Relaxed point defects in Ta3W (Immm)

Each is one defect in a periodic cell, named by the atoms that it adds and removes. Nearby atoms may have rearranged, and its site needn't be the most stable one. Unless it was free, the lattice is the bulk crystal's, which may come from another functional.

Ru in place of one W atom (RuTa36W11), relaxed in r2SCAN:
48
Lattice="-9.7727 0 0 -3.2576 -9.2449 0 0 -4.6225 9.2633" pbc="T T T"
Ta -13.024 -9.237 0
Ta -9.778 -9.241 0.001
Ru -11.401 -6.934 0
W -8.149 -6.934 0
W -4.881 -6.934 0
Ta -9.779 -4.631 0
Ta -6.516 -4.627 0.001
Ta -3.252 -4.626 -0.001
W -8.146 -2.307 0
W -4.886 -2.311 0
W -1.627 -2.315 0
Ta -9.78 -6.934 2.229
Ta -6.515 -6.934 2.233
Ta -3.25 -6.933 2.229
Ta -9.772 -2.311 2.233
Ta -6.515 -2.311 2.235
Ta -3.258 -2.312 2.233
Ta -11.403 -9.249 2.399
Ta -8.146 -9.243 2.393
Ta -4.883 -9.242 2.394
Ta -8.148 -4.625 2.395
Ta -4.883 -4.625 2.394
Ta -1.628 -4.618 2.398
Ta -4.886 -11.551 4.636
W -9.774 -9.246 4.631
W -6.515 -9.245 4.632
W -3.256 -9.244 4.632
Ta -8.144 -6.938 4.628
Ta -4.886 -6.933 4.63
Ta -1.628 -6.929 4.624
W -9.773 -4.622 4.632
W -6.516 -4.621 4.634
W -3.257 -4.624 4.629
Ta -8.145 -2.315 4.64
Ta -4.886 -2.312 4.634
Ta -11.4 -9.241 6.864
Ta -8.147 -9.248 6.87
Ta -4.884 -9.247 6.87
Ta -8.145 -4.627 6.865
Ta -4.889 -4.62 6.87
Ta -1.625 -4.62 6.868
Ta -9.781 -11.556 7.034
Ta -6.515 -11.556 7.03
Ta -3.251 -11.556 7.034
Ta -9.773 -6.934 7.031
Ta -6.515 -6.933 7.03
Ta -3.258 -6.934 7.029
Ta -6.514 -13.862 9.262

One Ta vacancy (Ta35W12), relaxed in r2SCAN:
47
Lattice="-9.7727 0 0 -3.2576 -9.2449 0 0 -4.6225 9.2633" pbc="T T T"
Ta -9.826 -9.243 0.049
W -8.157 -6.932 0.013
W -4.875 -6.938 0.017
Ta -9.779 -4.625 0.017
Ta -6.511 -4.616 0.004
Ta -3.254 -4.63 0.015
W -4.895 -2.307 0.017
W -1.618 -2.314 0.011
Ta -12.974 -9.251 0.05
Ta -9.841 -7.024 2.208
Ta -3.19 -7.038 2.208
Ta -6.516 -6.918 2.247
Ta -3.255 -2.329 2.244
Ta -9.707 -2.223 2.205
Ta -6.584 -2.205 2.213
Ta -4.919 -9.25 2.414
Ta -8.11 -9.24 2.408
Ta -8.147 -4.605 2.397
Ta -4.887 -4.622 2.411
Ta -1.625 -4.64 2.408
Ta -8.155 -11.545 4.628
Ta -4.871 -11.55 4.629
W -9.803 -9.239 4.58
W -3.229 -9.249 4.588
Ta -8.159 -6.94 4.621
Ta -4.871 -6.942 4.627
W -9.772 -4.621 4.618
W -6.514 -4.62 4.625
W -3.261 -4.622 4.633
W -6.514 -9.246 4.651
Ta -1.629 -6.914 4.665
Ta -8.148 -2.328 4.654
Ta -11.401 -9.238 6.83
Ta -8.147 -9.25 6.86
Ta -4.882 -9.244 6.872
Ta -8.144 -4.628 6.873
Ta -4.891 -4.623 6.882
Ta -1.627 -4.617 6.883
Ta -9.765 -11.558 7.016
Ta -6.515 -11.553 7.042
Ta -3.265 -11.554 7.021
Ta -9.776 -6.934 7.018
Ta -6.506 -6.931 7.022
Ta -3.265 -6.937 7.037
W -11.401 -11.538 9.22
W -8.145 -6.957 9.219
Ta -3.259 -4.62 9.258

One W vacancy (Ta36W11), relaxed in r2SCAN:
47
Lattice="-9.7727 0 0 -3.2576 -9.2449 0 0 -4.6225 9.2633" pbc="T T T"
Ta -12.973 -9.186 0.001
Ta -9.809 -9.184 0.003
W -8.122 -6.93 0
W -4.897 -6.932 0.004
Ta -9.819 -4.675 0.003
Ta -3.21 -4.678 0.001
Ta -6.51 -4.607 0.005
W -8.141 -2.299 0.002
W -4.881 -2.308 0.002
W -1.621 -2.317 0.002
Ta -9.821 -6.927 2.143
Ta -6.509 -6.933 2.244
Ta -3.203 -6.933 2.153
Ta -9.766 -2.307 2.226
Ta -6.5 -2.315 2.226
Ta -3.262 -2.3 2.223
Ta -11.395 -9.283 2.421
Ta -8.148 -9.234 2.39
Ta -4.87 -9.238 2.393
Ta -8.151 -4.625 2.391
Ta -4.868 -4.627 2.392
Ta -1.627 -4.574 2.424
Ta -8.143 -11.554 4.642
W -9.762 -9.244 4.632
W -6.51 -9.242 4.634
W -3.258 -9.239 4.636
Ta -11.398 -6.924 4.601
Ta -8.143 -6.94 4.616
Ta -4.877 -6.929 4.625
W -9.767 -4.62 4.633
W -6.506 -4.619 4.629
W -3.256 -4.62 4.638
Ta -11.394 -11.56 4.666
Ta -4.877 -11.544 4.651
Ta -11.397 -9.201 6.847
Ta -8.135 -4.664 6.843
Ta -4.872 -9.25 6.877
Ta -8.149 -9.246 6.874
Ta -4.894 -4.612 6.875
Ta -1.611 -4.614 6.876
Ta -6.511 -11.551 7.023
Ta -9.769 -6.932 7.041
Ta -6.5 -6.939 7.044
Ta -3.262 -6.923 7.041
Ta -9.817 -11.551 7.114
Ta -3.198 -11.557 7.124
Ta -3.252 -4.632 9.262
